Relaxed surfaces of MgNb3O8 (Cm)

Miller indices refer to the conventional cell with roughly a = 12.9 Å, b = 3.9 Å, c = 6.9 Å, beta = 107.0°. A slab's termination, or an adsorbate's site, needn't be the most stable one. Unless it was free, the lattice is the bulk crystal's, which may come from another functional.

A (010) slab with H added as an adsorbate (HMg8Nb24O64, net moment 1 μB), relaxed in RPBE with the first 60 atoms held:
97
Lattice="6.8946 0 0 -0.3258 24.2665 0 0 0 22.7402" pbc="T T F"
O 2.047 19.415 5.366
O 5.787 20.076 5.698
O 4.597 23.792 5.675
O 0.855 22.417 5.774
O 1.966 0.73 5.971
O 6.201 2.092 6.022
O 4.388 17.581 6.009
Mg 6.864 0.086 6.074
Nb 0.687 20.565 6.119
Nb 3.893 19.628 6.193
Nb 2.919 23.414 6.213
O 3.391 21.391 6.451
Nb 6.094 2.471 7.747
O 4.75 15.035 7.686
Nb 4.665 16.957 7.736
O 6.097 4.422 7.811
Nb 2.425 1.204 7.86
O 1.366 3.047 7.95
O 3.022 5.444 7.869
O 0.659 13.994 7.937
O 0.803 20.108 7.917
O 4.146 2.013 7.995
O 6.121 11.437 8.017
O 6.4 17.37 8.045
O 3.749 18.995 8.043
O 0.233 0.666 8.09
O 3.587 12.862 8.109
O 2.543 16.381 8.061
Mg 4.987 6.184 8.154
O 0.361 6.799 8.194
Nb 5.726 13.205 8.216
O 2.576 23.455 8.152
Nb 1.311 5.01 8.263
Nb 2.483 14.445 8.328
O 4.371 8.163 8.356
Mg 1.345 17.968 8.389
Mg 6.876 0.019 10.12
O 2.236 0.814 10.12
O 6.158 2.12 10.12
O 1.095 5.235 10.12
O 5.387 6.727 10.12
Nb 0.575 7.307 10.12
O 2.353 8.004 10.12
Nb 4.233 8.49 10.12
O 6.616 9.072 10.12
O 4.293 10.347 10.12
Nb 6.554 11.039 10.12
O 1.392 11.406 10.12
Mg 3.265 12.153 10.12
O 5.52 12.947 10.12
O 2.548 14.253 10.12
O 4.379 17.368 10.12
O 1.777 18.861 10.12
Nb 3.859 19.44 10.12
O 5.637 20.137 10.12
Nb 0.623 20.624 10.12
O 3.006 21.206 10.12
O 0.682 22.48 10.12
Nb 2.943 23.172 10.12
O 4.676 23.54 10.12
Mg 4.951 5.822 11.842
Nb 6.091 2.311 11.916
Nb 4.596 17.121 11.973
O 0.284 0.724 12.129
Nb 2.438 1.1 12.059
O 6.195 11.292 12.087
O 3.518 12.768 12.149
Mg 1.414 18.206 12.086
O 3.642 18.877 12.085
O 0.724 20.17 12.142
O 6.173 4.263 12.178
O 3.108 5.241 12.188
O 0.463 6.873 12.205
O 0.546 14.116 12.242
O 2.573 23.579 12.152
O 4.293 1.892 12.331
O 4.41 7.98 12.324
O 4.658 15.149 12.287
Nb 5.719 13.316 12.365
O 2.499 16.505 12.427
O 6.315 17.543 12.375
Nb 1.375 4.824 12.511
Nb 2.497 14.556 12.493
O 1.478 2.907 12.6
H -0.103 20.322 12.627
O 0.107 9.248 13.809
Nb 6.536 11.274 14.028
Nb 0.597 7.483 14.054
Nb 4.29 8.426 14.119
O 1.11 5.457 14.241
Mg 3.265 12.191 14.171
O 2.6 14.191 14.223
O 5.257 12.851 14.261
O 2.502 7.945 14.538
O 4.463 10.276 14.468
O 1.32 11.645 14.57
O 5.638 7.265 14.871

A (010) slab with H added as an adsorbate (HMg8Nb24O64, net moment 1 μB), relaxed in RPBE with the first 60 atoms held:
97
Lattice="6.8946 0 0 -0.3258 24.2665 0 0 0 22.7402" pbc="T T F"
O 2.047 19.415 5.366
O 5.787 20.076 5.698
O 4.597 23.792 5.675
O 0.855 22.417 5.774
O 1.966 0.73 5.971
O 6.201 2.092 6.022
O 4.388 17.581 6.009
Mg 6.864 0.086 6.074
Nb 0.687 20.565 6.119
Nb 3.893 19.628 6.193
Nb 2.919 23.414 6.213
O 3.391 21.391 6.451
Nb 6.094 2.471 7.747
O 4.75 15.035 7.686
Nb 4.665 16.957 7.736
O 6.097 4.422 7.811
Nb 2.425 1.204 7.86
O 1.366 3.047 7.95
O 3.022 5.444 7.869
O 0.659 13.994 7.937
O 0.803 20.108 7.917
O 4.146 2.013 7.995
O 6.121 11.437 8.017
O 6.4 17.37 8.045
O 3.749 18.995 8.043
O 0.233 0.666 8.09
O 3.587 12.862 8.109
O 2.543 16.381 8.061
Mg 4.987 6.184 8.154
O 0.361 6.799 8.194
Nb 5.726 13.205 8.216
O 2.576 23.455 8.152
Nb 1.311 5.01 8.263
Nb 2.483 14.445 8.328
O 4.371 8.163 8.356
Mg 1.345 17.968 8.389
Mg 6.876 0.019 10.12
O 2.236 0.814 10.12
O 6.158 2.12 10.12
O 1.095 5.235 10.12
O 5.387 6.727 10.12
Nb 0.575 7.307 10.12
O 2.353 8.004 10.12
Nb 4.233 8.49 10.12
O 6.616 9.072 10.12
O 4.293 10.347 10.12
Nb 6.554 11.039 10.12
O 1.392 11.406 10.12
Mg 3.265 12.153 10.12
O 5.52 12.947 10.12
O 2.548 14.253 10.12
O 4.379 17.368 10.12
O 1.777 18.861 10.12
Nb 3.859 19.44 10.12
O 5.637 20.137 10.12
Nb 0.623 20.624 10.12
O 3.006 21.206 10.12
O 0.682 22.48 10.12
Nb 2.943 23.172 10.12
O 4.676 23.54 10.12
Nb 6.168 2.314 11.903
Mg 4.96 5.833 11.851
O 0.764 20.296 11.883
Nb 4.597 17.134 11.975
O 3.65 18.925 12.041
O 0.287 0.735 12.134
O 6.192 11.302 12.085
O 3.517 12.792 12.147
Mg 1.378 18.317 12.086
O 2.671 23.585 12.083
Nb 2.542 1.114 12.197
O 6.153 4.27 12.187
O 3.112 5.27 12.165
O 0.449 6.887 12.199
O 0.533 14.136 12.238
O 1.444 2.947 12.3
O 4.41 7.984 12.331
O 4.652 15.172 12.284
O 4.29 1.888 12.384
Nb 1.37 4.867 12.428
Nb 5.708 13.324 12.367
O 2.487 16.551 12.423
O 6.308 17.569 12.364
Nb 2.481 14.6 12.481
O 0.118 9.245 13.817
H 2.05 0.893 13.903
Nb 6.534 11.274 14.024
Nb 0.599 7.473 14.061
Nb 4.288 8.421 14.128
O 1.104 5.449 14.187
Mg 3.252 12.224 14.161
O 2.589 14.223 14.207
O 5.25 12.849 14.262
O 4.466 10.268 14.464
O 2.503 7.933 14.552
O 1.315 11.658 14.559
O 5.642 7.264 14.874

A (010) slab with H added as an adsorbate (HMg8Nb24O64, net moment 1.1 μB), relaxed in RPBE with the first 60 atoms held:
97
Lattice="6.8946 0 0 -0.3258 24.2665 0 0 0 22.7402" pbc="T T F"
O 2.047 19.415 5.366
O 5.787 20.076 5.698
O 4.597 23.792 5.675
O 0.855 22.417 5.774
O 1.966 0.73 5.971
O 6.201 2.092 6.022
O 4.388 17.581 6.009
Mg 6.864 0.086 6.074
Nb 0.687 20.565 6.119
Nb 3.893 19.628 6.193
Nb 2.919 23.414 6.213
O 3.391 21.391 6.451
Nb 6.094 2.471 7.747
O 4.75 15.035 7.686
Nb 4.665 16.957 7.736
O 6.097 4.422 7.811
Nb 2.425 1.204 7.86
O 1.366 3.047 7.95
O 3.022 5.444 7.869
O 0.659 13.994 7.937
O 0.803 20.108 7.917
O 4.146 2.013 7.995
O 6.121 11.437 8.017
O 6.4 17.37 8.045
O 3.749 18.995 8.043
O 0.233 0.666 8.09
O 3.587 12.862 8.109
O 2.543 16.381 8.061
Mg 4.987 6.184 8.154
O 0.361 6.799 8.194
Nb 5.726 13.205 8.216
O 2.576 23.455 8.152
Nb 1.311 5.01 8.263
Nb 2.483 14.445 8.328
O 4.371 8.163 8.356
Mg 1.345 17.968 8.389
Mg 6.876 0.019 10.12
O 2.236 0.814 10.12
O 6.158 2.12 10.12
O 1.095 5.235 10.12
O 5.387 6.727 10.12
Nb 0.575 7.307 10.12
O 2.353 8.004 10.12
Nb 4.233 8.49 10.12
O 6.616 9.072 10.12
O 4.293 10.347 10.12
Nb 6.554 11.039 10.12
O 1.392 11.406 10.12
Mg 3.265 12.153 10.12
O 5.52 12.947 10.12
O 2.548 14.253 10.12
O 4.379 17.368 10.12
O 1.777 18.861 10.12
Nb 3.859 19.44 10.12
O 5.637 20.137 10.12
Nb 0.623 20.624 10.12
O 3.006 21.206 10.12
O 0.682 22.48 10.12
Nb 2.943 23.172 10.12
O 4.676 23.54 10.12
Nb 6.138 2.383 11.905
Mg 4.972 5.903 11.889
O 0.763 20.3 11.885
Nb 2.448 1.25 12.024
Nb 4.597 17.153 11.978
O 6.201 11.317 12.086
O 3.519 12.797 12.148
Mg 1.381 18.326 12.085
O 3.634 18.925 12.054
O 2.639 23.685 12.056
O 0.328 0.803 12.183
O 6.124 4.328 12.202
O 0.29 6.987 12.217
O 0.531 14.147 12.237
O 4.314 1.968 12.344
O 1.484 3.047 12.317
Nb 1.345 5.083 12.296
O 3.102 5.437 12.253
O 4.389 8.049 12.339
O 4.645 15.183 12.291
Nb 5.712 13.338 12.372
O 2.477 16.553 12.422
O 6.309 17.581 12.369
Nb 2.49 14.613 12.484
O 0.148 9.283 13.848
Nb 6.527 11.304 14.04
Nb 0.584 7.503 14.072
Nb 4.26 8.433 14.143
Mg 3.249 12.238 14.163
O 2.589 14.237 14.211
O 5.245 12.867 14.274
O 0.894 5.339 14.37
O 4.439 10.281 14.473
O 2.499 7.867 14.588
O 1.304 11.697 14.579
H 0.361 4.718 14.89
O 5.611 7.278 14.875

A (010) slab with C added as an adsorbate (CMg8Nb24O64), relaxed in RPBE with the first 60 atoms held:
97
Lattice="6.8946 0 0 -0.3258 24.2665 0 0 0 22.7402" pbc="T T F"
O 2.047 19.415 5.366
O 5.787 20.076 5.698
O 4.597 23.792 5.675
O 0.855 22.417 5.774
O 1.966 0.73 5.971
O 6.201 2.092 6.022
O 4.388 17.581 6.009
Mg 6.864 0.086 6.074
Nb 0.687 20.565 6.119
Nb 3.893 19.628 6.193
Nb 2.919 23.414 6.213
O 3.391 21.391 6.451
Nb 6.094 2.471 7.747
O 4.75 15.035 7.686
Nb 4.665 16.957 7.736
O 6.097 4.422 7.811
Nb 2.425 1.204 7.86
O 1.366 3.047 7.95
O 3.022 5.444 7.869
O 0.659 13.994 7.937
O 0.803 20.108 7.917
O 4.146 2.013 7.995
O 6.121 11.437 8.017
O 6.4 17.37 8.045
O 3.749 18.995 8.043
O 0.233 0.666 8.09
O 3.587 12.862 8.109
O 2.543 16.381 8.061
Mg 4.987 6.184 8.154
O 0.361 6.799 8.194
Nb 5.726 13.205 8.216
O 2.576 23.455 8.152
Nb 1.311 5.01 8.263
Nb 2.483 14.445 8.328
O 4.371 8.163 8.356
Mg 1.345 17.968 8.389
Mg 6.876 0.019 10.12
O 2.236 0.814 10.12
O 6.158 2.12 10.12
O 1.095 5.235 10.12
O 5.387 6.727 10.12
Nb 0.575 7.307 10.12
O 2.353 8.004 10.12
Nb 4.233 8.49 10.12
O 6.616 9.072 10.12
O 4.293 10.347 10.12
Nb 6.554 11.039 10.12
O 1.392 11.406 10.12
Mg 3.265 12.153 10.12
O 5.52 12.947 10.12
O 2.548 14.253 10.12
O 4.379 17.368 10.12
O 1.777 18.861 10.12
Nb 3.859 19.44 10.12
O 5.637 20.137 10.12
Nb 0.623 20.624 10.12
O 3.006 21.206 10.12
O 0.682 22.48 10.12
Nb 2.943 23.172 10.12
O 4.676 23.54 10.12
Nb 6.038 2.339 11.904
Mg 4.949 5.857 11.86
O 0.765 20.3 11.884
Nb 4.599 17.137 11.976
O 3.656 18.927 12.041
Nb 2.337 1.154 12.132
O 6.192 11.312 12.085
O 3.514 12.799 12.148
Mg 1.376 18.316 12.085
O 0.263 0.752 12.163
O 6.129 4.273 12.194
O 3.097 5.302 12.195
O 0.438 6.892 12.204
O 0.531 14.145 12.233
O 4.247 1.896 12.272
O 4.408 7.998 12.326
O 4.65 15.179 12.281
O 2.743 23.269 12.256
Nb 5.708 13.332 12.364
O 2.487 16.556 12.42
O 6.31 17.572 12.363
O 1.488 2.965 12.496
Nb 1.365 4.877 12.475
Nb 2.48 14.605 12.478
C 2.463 23.828 13.378
O 0.095 9.269 13.818
Nb 6.525 11.296 14.029
Nb 0.581 7.499 14.064
Nb 4.276 8.447 14.122
O 1.079 5.478 14.222
Mg 3.25 12.234 14.164
O 2.585 14.233 14.206
O 5.245 12.872 14.262
O 2.488 7.961 14.536
O 4.449 10.295 14.462
O 1.308 11.677 14.562
O 5.622 7.288 14.879

A (010) slab with C added as an adsorbate (CMg8Nb24O64), relaxed in RPBE with the first 60 atoms held:
97
Lattice="6.8946 0 0 -0.3258 24.2665 0 0 0 22.7402" pbc="T T F"
O 2.047 19.415 5.366
O 5.787 20.076 5.698
O 4.597 23.792 5.675
O 0.855 22.417 5.774
O 1.966 0.73 5.971
O 6.201 2.092 6.022
O 4.388 17.581 6.009
Mg 6.864 0.086 6.074
Nb 0.687 20.565 6.119
Nb 3.893 19.628 6.193
Nb 2.919 23.414 6.213
O 3.391 21.391 6.451
Nb 6.094 2.471 7.747
O 4.75 15.035 7.686
Nb 4.665 16.957 7.736
O 6.097 4.422 7.811
Nb 2.425 1.204 7.86
O 1.366 3.047 7.95
O 3.022 5.444 7.869
O 0.659 13.994 7.937
O 0.803 20.108 7.917
O 4.146 2.013 7.995
O 6.121 11.437 8.017
O 6.4 17.37 8.045
O 3.749 18.995 8.043
O 0.233 0.666 8.09
O 3.587 12.862 8.109
O 2.543 16.381 8.061
Mg 4.987 6.184 8.154
O 0.361 6.799 8.194
Nb 5.726 13.205 8.216
O 2.576 23.455 8.152
Nb 1.311 5.01 8.263
Nb 2.483 14.445 8.328
O 4.371 8.163 8.356
Mg 1.345 17.968 8.389
Mg 6.876 0.019 10.12
O 2.236 0.814 10.12
O 6.158 2.12 10.12
O 1.095 5.235 10.12
O 5.387 6.727 10.12
Nb 0.575 7.307 10.12
O 2.353 8.004 10.12
Nb 4.233 8.49 10.12
O 6.616 9.072 10.12
O 4.293 10.347 10.12
Nb 6.554 11.039 10.12
O 1.392 11.406 10.12
Mg 3.265 12.153 10.12
O 5.52 12.947 10.12
O 2.548 14.253 10.12
O 4.379 17.368 10.12
O 1.777 18.861 10.12
Nb 3.859 19.44 10.12
O 5.637 20.137 10.12
Nb 0.623 20.624 10.12
O 3.006 21.206 10.12
O 0.682 22.48 10.12
Nb 2.943 23.172 10.12
O 4.676 23.54 10.12
Nb 6.084 2.305 11.918
Mg 5.003 5.861 11.882
O 0.753 20.316 11.885
Nb 2.425 1.094 12.04
Nb 4.562 17.275 11.989
O 0.291 0.714 12.124
O 3.165 5.181 12.101
O 6.243 11.447 12.065
O 3.485 12.831 12.1
Mg 1.367 18.354 12.108
O 3.557 18.984 12.09
O 2.576 23.578 12.141
O 6.185 4.233 12.193
O 0.504 6.785 12.165
Nb 5.576 13.491 12.239
O 0.485 14.208 12.163
O 4.646 15.196 12.163
O 4.275 1.871 12.314
O 4.447 7.946 12.368
Nb 2.39 14.629 12.42
O 2.477 16.569 12.436
O 6.279 17.64 12.422
Nb 1.435 4.797 12.463
O 1.488 2.869 12.58
O 0.434 9.202 13.455
O 4.141 10.376 13.947
Nb 0.73 7.489 14.006
Nb 6.53 11.078 14.048
O 5.484 12.91 14.028
Mg 3.103 12.172 14.062
O 2.545 14.17 14.134
O 1.252 5.435 14.179
Nb 4.285 8.385 14.218
O 1.269 11.511 14.695
O 5.897 7.305 14.801
O 2.529 7.86 14.797
C 5.121 10.044 15.126
